Relaxed point defects in BeCd3Te4 (I-42m)

Each is one defect in a periodic cell, named by the atoms that it adds and removes. Nearby atoms may have rearranged, and its site needn't be the most stable one. Unless it was free, the lattice is the bulk crystal's, which may come from another functional.

One Te vacancy (Be6Cd18Te23, charge +2), relaxed in r2SCAN+rVV10:
47
Lattice="3.1518 -9.4555 -6.2468 3.1518 9.4555 -6.2468 9.4555 -3.1518 6.2468" pbc="T T T"
Cd 6.299 -3.19 -9.43
Cd 9.824 -0.274 -9.008
Cd 6.038 3.515 -9.01
Te 4.554 -4.586 -7.69
Te 7.969 -1.77 -7.657
Te 4.545 1.666 -7.662
Cd 6.699 -5.925 -6.579
Be 3.204 -3.119 -6.249
Be 9.47 -3.133 -6.241
Cd 6.324 0.02 -6.186
Cd 12.598 -0.015 -6.194
Be 9.45 3.144 -6.197
Cd 6.255 6.255 -6.186
Te 14.312 -4.582 -4.816
Te 4.57 -1.713 -4.81
Te 10.846 -1.696 -4.819
Te 8.053 1.735 -4.799
Te 4.555 4.507 -4.813
Te 8.123 -4.489 -4.718
Cd 12.547 -3.138 -3.164
Cd 3.112 0.027 -3.168
Cd 9.404 6.286 -3.173
Cd 9.541 -6.309 -3.119
Cd 6.302 -3.069 -3.12
Cd 9.447 0.013 -3.083
Cd 6.325 3.138 -3.114
Te 11.153 -11.17 -1.465
Te 1.438 -1.456 -1.456
Te 7.779 -7.648 -1.387
Te 11.226 -4.881 -1.415
Te 4.96 -4.828 -1.384
Te 7.721 -1.4 -1.394
Te 4.867 1.381 -1.436
Te 11.214 1.423 -1.435
Te 7.711 4.894 -1.421
Be 12.211 5.909 -0.408
Cd 9.444 -3.175 -0.012
Be 6.32 0.02 0.011
Be 12.59 -0.025 -0.022
Cd 9.428 3.112 -0.026
Te 11.246 -7.749 1.371
Te 7.728 -4.887 1.44
Te 4.838 -1.402 1.376
Te 11.173 -1.431 1.382
Te 7.726 1.402 1.436
Cd 9.461 -6.351 3.065
Cd 9.483 -0.034 3.079

One Te vacancy (Be6Cd18Te23, charge +1, atomic moments summing to 0.4 μB), relaxed in r2SCAN+rVV10:
47
Lattice="3.1518 -9.4555 -6.2468 3.1518 9.4555 -6.2468 9.4555 -3.1518 6.2468" pbc="T T T"
Cd 6.326 -3.188 -9.421
Cd 10.047 -0.419 -8.891
Cd 5.91 3.717 -8.895
Te 4.538 -4.571 -7.704
Te 7.985 -1.756 -7.651
Te 4.554 1.682 -7.654
Cd 6.736 -5.889 -6.671
Cd 6.251 6.186 -6.354
Be 3.185 -3.125 -6.244
Be 9.46 -3.128 -6.229
Cd 6.32 0.017 -6.199
Be 9.464 3.155 -6.147
Te 14.307 -4.583 -4.792
Te 4.564 -1.721 -4.802
Te 10.855 -1.68 -4.835
Te 8.045 1.734 -4.781
Te 4.566 4.51 -4.823
Te 8.118 -4.502 -4.735
Cd 12.549 -3.107 -3.159
Cd 3.094 0.009 -3.157
Cd 9.537 -6.298 -3.111
Cd 6.316 -3.074 -3.124
Cd 9.47 0.01 -3.08
Cd 6.312 3.153 -3.097
Te 11.179 -11.195 -1.447
Te 7.723 -7.579 -1.412
Te 5.04 -4.886 -1.416
Te 11.231 -4.865 -1.417
Te 1.4 -1.428 -1.444
Te 7.736 -1.402 -1.399
Te 4.874 1.356 -1.443
Te 11.22 1.425 -1.42
Te 7.717 4.903 -1.407
Be 12.224 5.929 -0.352
Cd 9.39 -9.462 -0.095
Cd 9.424 -3.197 -0.002
Be 6.31 -0.011 0.016
Be 12.587 -0.04 -0.005
Cd 9.42 3.105 -0.007
Te 11.21 -7.778 1.312
Te 4.798 -1.45 1.299
Te 11.159 -1.44 1.391
Te 7.724 -4.883 1.495
Te 7.7 1.382 1.455
Cd 9.506 -6.37 3.068
Cd 6.229 -3.11 3.08
Cd 9.469 -0.047 3.095

One Te vacancy (Be6Cd18Te23, charge -3, atomic moments summing to 0.5 μB), relaxed in r2SCAN+rVV10:
47
Lattice="3.1518 -9.4555 -6.2468 3.1518 9.4555 -6.2468 9.4555 -3.1518 6.2468" pbc="T T T"
Cd 6.314 -3.091 -9.259
Te 8.141 -1.554 -7.756
Te 4.714 1.923 -7.783
Te 4.687 -4.597 -7.524
Be 15.452 -3.188 -6.302
Be 9.47 -3.026 -6.273
Cd 6.273 0.073 -6.328
Be 3.195 3.1 -6.274
Be 3.176 -3.208 -6.168
Cd 6.262 -6.542 -5.535
Cd 3.873 -7.869 -4.875
Te 14.204 -4.629 -4.781
Te 8.116 -4.421 -4.779
Te 4.599 -1.685 -4.769
Te 10.934 -1.668 -4.799
Te 8.03 1.782 -4.788
Te 4.527 4.618 -4.809
Cd 6.063 -8.745 -3.373
Cd 9.435 0.015 -3.111
Cd 6.228 3.164 -3.101
Cd 9.423 -6.209 -3.042
Cd 6.244 -3.218 -3.017
Cd 12.657 -3.044 -2.995
Cd 3.141 0.008 -3.028
Te 11.041 -11.184 -1.545
Te 4.783 -5.056 -1.53
Te 1.324 -1.392 -1.368
Te 7.703 -1.407 -1.373
Te 11.19 1.429 -1.413
Te 7.694 4.916 -1.43
Te 7.776 -7.682 -1.301
Te 11.238 -4.869 -1.341
Te 4.832 1.496 -1.328
Cd 3.208 -3.217 -0.095
Be 6.308 -6.196 0.004
Be 6.22 -0.014 0.016
Cd 9.361 3.097 0.047
Cd 9.6 -9.338 0.117
Cd 9.452 -3.151 0.071
Te 4.655 -1.284 1.412
Te 7.732 -4.886 1.522
Te 11.196 -1.386 1.477
Te 7.633 1.394 1.516
Te 11.507 -7.912 1.604
Cd 6.134 -3.055 2.988
Cd 9.622 -6.417 3.07
Cd 9.501 0.087 3.23

One interstitial Te atom (Be6Cd18Te25, charge -2), loosely relaxed in r2SCAN+rVV10:
49
Lattice="3.1518 -9.4555 -6.2468 3.1518 9.4555 -6.2468 9.4555 -3.1518 6.2468" pbc="T T T"
Cd 6.118 -2.983 -9.5
Cd 6.324 2.985 -9.382
Te 8.086 -1.791 -7.709
Te 4.537 1.658 -7.666
Te 4.823 -4.579 -7.409
Cd 6.362 -0.055 -6.31
Cd 6.145 6.123 -6.325
Cd 6.653 -6.268 -6.161
Be 9.524 -3.142 -6.236
Be 9.465 3.073 -6.248
Be 3.234 -3.125 -6.123
Te 14.782 -4.143 -5.09
Te 4.873 -7.919 -4.827
Te 10.984 -1.772 -4.811
Te 4.717 -1.75 -4.76
Te 8.044 1.672 -4.821
Te 4.43 4.53 -4.811
Te 8.311 -4.592 -4.704
Te 12.442 -6.115 -3.778
Cd 3.131 0.072 -3.371
Cd 6.357 -3.354 -3.171
Cd 12.709 -3.342 -3.169
Cd 6.286 3.168 -3.189
Cd 6.415 -9.515 -3.109
Cd 9.475 -0.1 -3.132
Cd 12.608 3.155 -3.106
Cd 9.755 -6.248 -2.901
Te 1.561 -1.381 -1.586
Te 4.85 1.336 -1.59
Te 11.363 -11.015 -1.531
Te 7.686 -1.572 -1.51
Te 7.72 4.875 -1.463
Te 7.824 -7.733 -1.406
Te 4.881 -4.996 -1.436
Te 11.144 1.414 -1.444
Te 11.132 -4.642 -0.872
Be 6.005 -0.367 -0.24
Be 0.403 0.276 -0.182
Cd 8.948 2.685 -0.155
Cd 9.568 -9.475 0.036
Be 12.537 -0.043 -0.033
Cd 9.249 -3.026 0.332
Te 7.149 0.953 1.276
Te 4.716 -1.701 1.357
Te 11.261 -7.749 1.525
Te 7.598 -4.952 1.543
Te 11.062 -1.214 1.493
Cd 9.396 0.453 3.092
Cd 6.359 -3.07 3.23

One interstitial Te atom (Be6Cd18Te25, charge -1, atomic moments summing to 0.6 μB), loosely relaxed in r2SCAN+rVV10:
49
Lattice="3.1518 -9.4555 -6.2468 3.1518 9.4555 -6.2468 9.4555 -3.1518 6.2468" pbc="T T T"
Te 5.642 -0.646 -10.588
Cd 6.325 2.959 -9.384
Cd 6.229 -3.143 -9.329
Te 8.113 -1.776 -7.629
Te 4.511 1.721 -7.596
Te 4.688 -4.619 -7.434
Cd 6.3 -0.061 -6.29
Be 9.472 3.068 -6.284
Cd 6.194 6.159 -6.295
Cd 6.655 -6.214 -6.216
Be 9.544 -3.147 -6.227
Be 3.188 -3.17 -6.112
Te 4.885 -7.879 -4.907
Te 8.042 1.663 -4.858
Te 11.003 -1.768 -4.844
Te 4.419 4.567 -4.822
Te 8.293 -4.566 -4.713
Te 4.636 -1.763 -4.747
Te 12.785 -5.905 -4.129
Cd 6.255 3.129 -3.263
Cd 6.326 -3.338 -3.156
Cd 9.431 -0.138 -3.195
Cd 3.081 -0.005 -3.216
Cd 6.35 -9.468 -3.091
Cd 9.841 -6.319 -3.11
Cd 12.586 3.112 -3.145
Cd 12.486 -3.248 -2.98
Te 4.875 1.349 -1.56
Te 7.644 4.889 -1.558
Te 11.283 -11.104 -1.497
Te 7.83 -7.692 -1.477
Te 7.672 -1.548 -1.491
Te 1.418 -1.446 -1.481
Te 11.148 1.334 -1.519
Te 4.86 -4.996 -1.436
Te 11.079 -4.817 -1.013
Cd 9.023 2.759 -0.395
Be 6.053 -0.291 -0.168
Be 0.235 0.191 -0.112
Cd 9.525 -9.436 -0.019
Be 12.515 -0.026 0.007
Cd 9.279 -3.096 0.234
Te 7.374 1.048 1.273
Te 4.728 -1.603 1.383
Te 11.241 -7.786 1.517
Te 7.609 -4.961 1.505
Te 11.092 -1.335 1.481
Cd 9.452 0.31 3.096
Cd 6.329 -3.097 3.162

Cd in place of one Te atom (Be6Cd19Te23, charge +2), relaxed in r2SCAN+rVV10:
48
Lattice="3.1518 -9.4555 -6.2468 3.1518 9.4555 -6.2468 9.4555 -3.1518 6.2468" pbc="T T T"
Cd 6.304 -3.219 -9.36
Cd 9.551 0.01 -9.232
Cd 6.323 3.25 -9.226
Te 4.533 -4.621 -7.651
Te 7.99 -1.724 -7.678
Te 4.591 1.701 -7.684
Cd 6.573 -6.047 -6.431
Be 3.175 -3.149 -6.224
Be 9.469 -3.117 -6.239
Cd 6.299 0.003 -6.174
Cd 12.572 0 -6.182
Be 9.453 3.155 -6.172
Cd 6.27 6.229 -6.163
Te 14.313 -4.596 -4.793
Te 4.559 -1.74 -4.791
Te 10.85 -1.713 -4.793
Te 8.031 1.736 -4.78
Te 4.55 4.503 -4.784
Te 8.093 -4.488 -4.734
Cd 4.125 -8.474 -4.584
Cd 3.114 0.027 -3.175
Cd 9.487 -6.293 -3.096
Cd 6.295 -3.093 -3.084
Cd 12.543 -3.137 -3.103
Cd 9.434 0.009 -3.075
Cd 6.308 3.123 -3.071
Cd 9.392 6.313 -3.129
Te 11.175 -11.157 -1.425
Te 7.746 -7.663 -1.37
Te 4.942 -4.852 -1.366
Te 11.21 -4.904 -1.395
Te 1.451 -1.439 -1.413
Te 7.704 -1.394 -1.378
Te 4.835 1.373 -1.392
Te 11.213 1.427 -1.426
Te 7.705 4.897 -1.394
Be 12.169 5.864 -0.437
Cd 9.429 -3.179 -0.009
Be 6.285 -0.008 0.038
Be 12.608 -0.009 -0.025
Cd 9.382 3.066 -0.041
Te 11.261 -7.785 1.426
Te 4.805 -1.391 1.436
Te 11.184 -1.434 1.361
Te 7.727 -4.877 1.483
Te 7.688 1.395 1.469
Cd 9.491 -6.354 3.091
Cd 9.494 -0.035 3.059

Cd in place of one Te atom (Be6Cd19Te23, charge -2), relaxed in r2SCAN+rVV10:
48
Lattice="3.1518 -9.4555 -6.2468 3.1518 9.4555 -6.2468 9.4555 -3.1518 6.2468" pbc="T T T"
Cd 6.334 -3.102 -9.234
Cd 6.746 2.448 -9.039
Te 8.187 -1.544 -7.814
Te 4.711 -4.681 -7.552
Te 4.469 1.686 -7.521
Be 9.43 -3.05 -6.312
Cd 6.337 -0.095 -6.254
Be 3.215 -3.323 -6.18
Cd 12.709 -0.029 -6.151
Cd 6.231 6.384 -6.214
Cd 6.462 -6.66 -5.861
Cd 4.132 -8.076 -5.34
Te 14.272 -4.648 -4.828
Te 8.104 -4.49 -4.845
Te 4.576 -1.794 -4.77
Te 10.89 -1.736 -4.786
Te 8.077 1.712 -4.82
Te 4.507 4.6 -4.798
Cd 6.081 -8.32 -3.393
Cd 6.317 3.172 -3.193
Cd 9.445 -6.236 -3.092
Cd 6.3 -3.246 -3.082
Cd 12.615 -3.185 -3.079
Cd 9.411 -0.052 -3.071
Cd 3.14 -0.028 -3.093
Te 10.98 -11.231 -1.623
Te 1.301 -1.478 -1.524
Te 4.985 1.379 -1.53
Te 7.685 4.909 -1.451
Te 11.149 1.405 -1.409
Te 7.821 -7.663 -1.276
Te 11.258 -4.977 -1.337
Te 4.855 -4.86 -1.29
Te 7.712 -1.51 -1.346
Be 12.282 6.161 -0.271
Be 6.223 -0.063 -0.001
Cd 9.357 3.119 0.029
Be 6.369 -6.233 0.078
Cd 9.48 -3.245 0.069
Be 12.517 -0.008 0.075
Te 11.123 -1.418 1.51
Te 4.558 -1.14 1.465
Te 7.637 1.382 1.461
Te 11.482 -8.038 1.577
Te 7.729 -4.891 1.577
Cd 6.017 -3.028 2.92
Cd 9.586 -6.535 3.024
Cd 9.441 0.074 3.219

Cd in place of one Te atom (Be6Cd19Te23, charge -4), relaxed in r2SCAN+rVV10:
48
Lattice="3.1518 -9.4555 -6.2468 3.1518 9.4555 -6.2468 9.4555 -3.1518 6.2468" pbc="T T T"
Cd 6.295 -3.072 -9.278
Te 8.182 -1.706 -7.689
Te 4.63 -4.544 -7.588
Te 4.597 1.897 -7.649
Cd 6.362 0.044 -6.404
Be 9.439 -3.183 -6.216
Cd 6.249 6.318 -6.197
Cd 5.839 -6.686 -5.486
Te 14.221 -4.702 -4.895
Te 8.061 -4.618 -4.855
Cd 3.982 -8.6 -4.783
Te 4.622 -1.669 -4.843
Te 10.932 -1.736 -4.838
Te 8.066 1.765 -4.823
Te 4.509 4.567 -4.769
Cd 6.156 -8.913 -3.305
Cd 3.677 -6.447 -3.302
Cd 6.343 -3.196 -3.172
Cd 9.486 -0.012 -3.161
Cd 9.401 -6.27 -3.059
Cd 12.76 -3.043 -3.124
Cd 6.224 3.052 -3.094
Cd 3.207 -0.001 -3.049
Te 11.123 -11.26 -1.512
Te 11.242 -4.802 -1.471
Te 1.365 -1.518 -1.523
Te 7.743 -1.418 -1.449
Te 11.15 1.41 -1.402
Te 7.687 4.839 -1.446
Te 7.813 -7.728 -1.265
Te 4.935 -4.804 -1.326
Te 4.818 1.453 -1.308
Be 12.399 6.062 -0.236
Be 12.622 -6.24 -0.054
Be 6.376 -6.246 0.036
Cd 9.462 -3.159 0.009
Be 6.227 -0.085 -0.044
Cd 9.631 -9.451 0.094
Be 12.543 -0.044 0.058
Cd 9.281 3.027 0.087
Te 11.334 -7.676 1.427
Te 4.801 -1.391 1.417
Te 7.734 -4.875 1.485
Te 11.14 -1.421 1.521
Te 7.591 1.3 1.512
Cd 9.488 -6.424 3.034
Cd 6.189 -3.111 3.051
Cd 9.466 0.073 3.249

Cd in place of one Te atom (Be6Cd19Te23, charge -1, atomic moments summing to 0.5 μB), loosely relaxed in r2SCAN+rVV10:
48
Lattice="3.1518 -9.4555 -6.2468 3.1518 9.4555 -6.2468 9.4555 -3.1518 6.2468" pbc="T T T"
Cd 6.338 -3.136 -9.25
Cd 6.771 2.759 -9.18
Te 8.163 -1.543 -7.825
Te 4.59 1.708 -7.641
Te 4.699 -4.709 -7.547
Be 9.444 -3.049 -6.32
Be 3.226 -3.311 -6.176
Cd 6.335 -0.081 -6.249
Cd 12.684 -0.067 -6.189
Cd 6.194 6.386 -6.205
Be 9.505 3.199 -6.143
Cd 6.424 -6.514 -5.856
Cd 4.145 -8.15 -5.356
Te 14.28 -4.669 -4.829
Te 8.109 -4.479 -4.795
Te 4.587 -1.788 -4.769
Te 10.878 -1.741 -4.777
Te 8.04 1.715 -4.788
Te 4.52 4.572 -4.801
Cd 6.049 -8.488 -3.313
Cd 9.157 6.403 -3.314
Cd 12.697 2.911 -3.224
Cd 9.467 -6.249 -3.056
Cd 6.321 -3.183 -3.055
Cd 12.626 -3.192 -3.092
Cd 3.138 -0.033 -3.098
Cd 9.403 -0.049 -3.067
Cd 6.277 3.152 -3.135
Te 10.992 -11.251 -1.638
Te 1.302 -1.501 -1.552
Te 4.894 1.398 -1.438
Te 11.161 1.382 -1.411
Te 7.681 4.893 -1.433
Te 7.804 -7.666 -1.268
Te 11.27 -4.962 -1.33
Te 4.898 -4.812 -1.259
Te 7.709 -1.468 -1.308
Be 12.281 6.113 -0.298
Be 6.207 -0.042 0.038
Be 12.589 -0.028 0.011
Cd 9.363 3.092 0.031
Cd 9.477 -3.239 0.078
Te 11.449 -8.03 1.539
Te 11.183 -1.43 1.459
Te 4.542 -1.146 1.478
Te 7.644 1.379 1.487
Te 7.72 -4.89 1.57
Cd 9.467 0.019 3.179

Cd in place of one Te atom (Be6Cd19Te23, charge -3, atomic moments summing to 0.5 μB), relaxed in r2SCAN+rVV10:
48
Lattice="3.1518 -9.4555 -6.2468 3.1518 9.4555 -6.2468 9.4555 -3.1518 6.2468" pbc="T T T"
Cd 6.298 -3.07 -9.25
Cd 6.76 2.56 -9.188
Te 8.181 -1.603 -7.766
Te 4.684 -4.607 -7.567
Te 4.501 1.752 -7.54
Be 9.453 -3.081 -6.281
Cd 6.341 -0.053 -6.285
Be 3.187 -3.241 -6.216
Cd 6.239 6.34 -6.224
Cd 6.361 -6.646 -5.723
Cd 4.11 -8.096 -5.321
Te 14.268 -4.627 -4.843
Te 8.121 -4.502 -4.82
Te 4.579 -1.749 -4.785
Te 10.917 -1.711 -4.805
Te 8.073 1.731 -4.814
Te 4.501 4.595 -4.772
Cd 5.982 -8.617 -3.369
Cd 6.29 3.143 -3.157
Cd 9.418 -6.271 -3.065
Cd 6.296 -3.232 -3.106
Cd 12.649 -3.131 -3.081
Cd 3.149 -0.016 -3.059
Cd 9.446 -0.03 -3.089
Te 11.016 -11.256 -1.591
Te 1.315 -1.509 -1.525
Te 4.953 1.394 -1.46
Te 11.242 -4.92 -1.377
Te 7.733 -1.487 -1.385
Te 11.155 1.42 -1.394
Te 7.697 4.884 -1.44
Te 7.785 -7.717 -1.302
Te 4.876 -4.867 -1.317
Be 12.339 6.127 -0.258
Be 6.374 -6.257 0.047
Be 6.24 -0.09 -0.012
Cd 9.587 -9.443 0.072
Cd 9.476 -3.216 0.058
Be 12.515 -0.016 0.089
Cd 9.35 3.104 0.079
Te 4.651 -1.258 1.433
Te 11.433 -7.914 1.531
Te 7.727 -4.905 1.523
Te 11.116 -1.413 1.535
Te 7.627 1.356 1.482
Cd 6.084 -3.079 2.944
Cd 9.558 -6.498 3.002
Cd 9.437 0.082 3.261

Be in place of one Te atom (Be7Cd18Te23, charge +2), relaxed in r2SCAN+rVV10:
48
Lattice="3.1518 -9.4555 -6.2468 3.1518 9.4555 -6.2468 9.4555 -3.1518 6.2468" pbc="T T T"
Cd 6.362 -3.277 -9.398
Be 6.431 0.252 -9.255
Te 8.013 -1.602 -7.807
Te 4.728 1.681 -7.843
Te 4.562 -4.612 -7.717
Cd 6.695 -5.941 -6.557
Be 3.203 3.208 -6.268
Be 3.185 -3.225 -6.206
Be 9.531 -3.037 -6.223
Cd 6.303 -0.02 -6.132
Te 4.66 4.558 -4.873
Te 8.132 -4.411 -4.77
Te 4.573 -1.763 -4.802
Te 10.899 -1.618 -4.815
Te 8.083 1.751 -4.836
Te 14.613 -4.279 -4.632
Cd 5.837 -8.861 -3.285
Cd 3.782 -6.7 -3.316
Cd 3.159 0.052 -3.205
Cd 9.433 -6.296 -3.101
Cd 12.422 -3.157 -3.078
Cd 6.292 -3.107 -3.057
Cd 9.42 0.036 -3.06
Cd 6.389 3.174 -3.13
Te 11.181 -11.134 -1.54
Te 1.468 -1.436 -1.525
Te 4.904 1.425 -1.473
Te 11.288 1.474 -1.474
Te 7.707 -7.735 -1.443
Te 11.19 -4.964 -1.371
Te 4.897 -4.892 -1.429
Te 7.694 -1.383 -1.357
Te 7.764 5.005 -1.443
Be 12.322 6.02 -0.459
Cd 9.301 3.005 -0.213
Cd 9.524 -9.391 0.007
Be 6.368 -6.258 -0.019
Cd 9.43 -3.182 -0.014
Cd 3.221 -3.095 0.005
Be 6.238 0.014 0.048
Te 11.253 -1.42 1.288
Te 7.697 1.436 1.442
Te 11.46 -7.967 1.493
Te 7.733 -4.87 1.479
Te 4.627 -1.152 1.498
Cd 9.618 -6.389 2.953
Cd 6.203 -2.989 2.96
Cd 9.531 -0.031 2.986

Be in place of one Te atom (Be7Cd18Te23, charge +4), loosely relaxed in r2SCAN+rVV10:
48
Lattice="3.1518 -9.4555 -6.2468 3.1518 9.4555 -6.2468 9.4555 -3.1518 6.2468" pbc="T T T"
Cd 6.278 -3.419 -9.561
Be 5.913 -0.34 -8.975
Te 7.749 -1.528 -7.942
Te 4.752 1.535 -7.926
Te 4.563 -4.599 -7.718
Cd 6.725 -5.912 -6.613
Be 3.242 -3.079 -6.316
Be 9.706 -3.269 -6.071
Cd 6.347 0.083 -5.955
Te 10.839 -1.529 -4.915
Te 4.708 4.473 -4.918
Te 14.398 -4.475 -4.788
Te 8.113 -4.428 -4.762
Te 4.571 -1.708 -4.817
Te 8.13 1.817 -4.792
Cd 12.318 -3.131 -3.261
Cd 9.529 -6.268 -3.174
Cd 3.158 0.07 -3.177
Cd 6.33 -3.007 -3.114
Cd 6.378 3.14 -3.076
Cd 9.458 0.079 -3.05
Cd 6.651 -9.565 -2.921
Cd 3.055 -5.908 -2.937
Te 11.229 -11.12 -1.509
Te 1.485 -1.407 -1.48
Te 11.309 1.491 -1.489
Te 7.789 4.966 -1.462
Te 7.796 -7.608 -1.434
Te 11.214 -4.867 -1.447
Te 5.004 -4.797 -1.421
Te 7.75 -1.349 -1.409
Te 4.902 1.405 -1.446
Be 12.315 6.012 -0.437
Cd 9.529 -9.398 -0.07
Cd 9.436 -3.149 -0.056
Cd 9.389 3.052 -0.128
Be 6.348 -6.263 -0.002
Cd 3.18 -3.128 -0.02
Be 6.35 0.058 -0.007
Be 12.52 0.114 0.053
Te 11.276 -7.696 1.309
Te 4.884 -1.366 1.35
Te 11.238 -1.445 1.306
Te 7.753 -4.852 1.408
Te 7.749 1.433 1.43
Cd 9.543 -6.258 2.996
Cd 6.34 -3.089 3.026
Cd 9.547 -0.029 2.991

Be in place of one Te atom (Be7Cd18Te23, charge -4), loosely relaxed in r2SCAN+rVV10:
48
Lattice="3.1518 -9.4555 -6.2468 3.1518 9.4555 -6.2468 9.4555 -3.1518 6.2468" pbc="T T T"
Cd 6.303 -3.062 -9.275
Te 8.159 -1.704 -7.654
Te 4.61 -4.527 -7.608
Te 4.591 1.858 -7.621
Cd 6.335 0.014 -6.334
Be 9.447 -3.175 -6.198
Be 3.12 3.145 -6.185
Cd 5.81 -6.765 -5.698
Be 4.247 -8.315 -4.89
Te 8.012 -4.646 -4.901
Te 14.387 -4.52 -4.831
Te 4.59 -1.699 -4.829
Te 10.935 -1.713 -4.821
Te 8.066 1.76 -4.821
Te 4.549 4.611 -4.771
Cd 5.888 -9.09 -3.474
Cd 3.531 -6.688 -3.438
Cd 6.315 -3.252 -3.168
Cd 9.353 -6.306 -3.099
Cd 12.716 -3.063 -3.091
Cd 3.211 0.013 -3.051
Cd 9.501 0.015 -3.131
Cd 6.287 3.128 -3.092
Te 11.187 -4.84 -1.477
Te 7.741 -1.442 -1.475
Te 11.182 -11.197 -1.438
Te 7.679 -7.797 -1.423
Te 4.844 -4.917 -1.439
Te 1.405 -1.431 -1.443
Te 4.89 1.461 -1.36
Te 11.179 1.456 -1.389
Te 7.75 4.887 -1.421
Cd 9.548 -9.367 0.018
Be 6.343 -6.279 -0.042
Be 12.585 -6.266 -0.042
Cd 9.457 -3.158 0.017
Cd 3.196 -3.126 0.008
Be 6.285 -0.053 -0.049
Be 0.064 0.053 -0.033
Cd 9.447 3.185 0.159
Te 7.708 -4.892 1.446
Te 4.869 -1.37 1.429
Te 11.279 -7.684 1.453
Te 11.153 -1.407 1.505
Te 7.67 1.382 1.45
Cd 9.519 -6.314 3.087
Cd 6.288 -3.067 3.092
Cd 9.448 0.087 3.222

Be in place of one Te atom (Be7Cd18Te23, charge +1, atomic moments summing to 0.5 μB), relaxed in r2SCAN+rVV10:
48
Lattice="3.1518 -9.4555 -6.2468 3.1518 9.4555 -6.2468 9.4555 -3.1518 6.2468" pbc="T T T"
Cd 6.427 -3.313 -9.287
Be 6.43 0.257 -9.216
Te 4.846 1.785 -7.938
Te 8.098 -1.556 -7.838
Te 4.663 -4.644 -7.611
Be 3.204 -3.201 -6.261
Be 3.199 3.208 -6.251
Be 9.507 -3.082 -6.225
Cd 6.325 0.001 -6.187
Cd 6.131 -6.433 -5.805
Te 8.07 -4.473 -4.85
Te 4.663 4.562 -4.866
Te 4.597 -1.729 -4.817
Te 10.896 -1.638 -4.834
Te 8.048 1.785 -4.809
Te 14.643 -4.327 -4.626
Cd 4.018 -6.65 -3.715
Cd 5.887 -8.83 -3.502
Cd 9.417 -6.216 -3.104
Cd 6.35 -3.12 -3.085
Cd 12.508 -3.082 -3.081
Cd 9.427 0.039 -3.093
Cd 3.26 0.092 -3.148
Cd 6.303 3.143 -3.053
Te 1.464 -1.43 -1.561
Te 11.185 -11.14 -1.548
Te 7.673 -7.728 -1.493
Te 4.864 -4.921 -1.521
Te 11.286 1.464 -1.468
Te 11.228 -4.901 -1.405
Te 7.692 -1.35 -1.37
Te 7.769 4.971 -1.431
Te 4.793 1.541 -1.305
Be 12.317 6.005 -0.45
Cd 9.318 3.002 -0.15
Be 6.323 -6.254 -0.061
Cd 3.208 -3.136 -0.063
Cd 9.49 -9.375 -0.036
Cd 9.455 -3.138 -0.024
Be 6.214 0.048 0.02
Te 11.274 -1.411 1.335
Te 11.426 -7.914 1.438
Te 7.725 -4.861 1.423
Te 4.649 -1.214 1.453
Te 7.69 1.429 1.484
Cd 9.581 -6.382 2.937
Cd 6.203 -3.03 2.974
Cd 9.583 0.045 3.055

Be in place of one Te atom (Be7Cd18Te23, charge +3, atomic moments summing to 0.4 μB), relaxed in r2SCAN+rVV10:
48
Lattice="3.1518 -9.4555 -6.2468 3.1518 9.4555 -6.2468 9.4555 -3.1518 6.2468" pbc="T T T"
Cd 6.284 -3.295 -9.491
Be 6.339 0.117 -9.099
Te 7.837 -1.542 -7.825
Te 4.653 1.619 -7.779
Te 4.56 -4.597 -7.727
Cd 6.718 -5.912 -6.611
Be 3.191 -3.189 -6.242
Be 3.164 3.24 -6.24
Be 9.623 -3.118 -6.135
Cd 6.274 0.054 -5.978
Te 4.669 4.546 -4.867
Te 8.113 -4.393 -4.779
Te 4.547 -1.762 -4.789
Te 10.887 -1.56 -4.837
Te 8.104 1.788 -4.799
Te 14.563 -4.267 -4.673
Cd 3.472 -6.594 -3.221
Cd 9.479 -6.26 -3.161
Cd 3.147 0.065 -3.195
Cd 6.284 -9.287 -3.131
Cd 12.38 -3.153 -3.138
Cd 6.287 -3.084 -3.061
Cd 6.388 3.184 -3.096
Cd 9.443 0.069 -3.033
Te 11.193 -11.112 -1.552
Te 7.75 -7.657 -1.453
Te 4.909 -4.922 -1.479
Te 1.461 -1.424 -1.523
Te 4.905 1.419 -1.472
Te 11.292 1.509 -1.452
Te 11.193 -4.934 -1.396
Te 7.718 -1.38 -1.385
Te 7.776 5.02 -1.442
Be 12.321 6.044 -0.467
Cd 9.356 3.074 -0.151
Cd 3.178 -3.164 -0.078
Cd 9.523 -9.381 -0.041
Be 6.337 -6.257 -0.024
Cd 9.438 -3.166 -0.028
Be 6.299 0.039 0.004
Te 11.247 -1.421 1.292
Te 11.4 -7.903 1.443
Te 7.745 -4.878 1.433
Te 4.754 -1.303 1.37
Te 7.721 1.447 1.423
Cd 9.588 -6.358 2.962
Cd 6.281 -3.05 2.976
Cd 9.538 -0.015 2.977
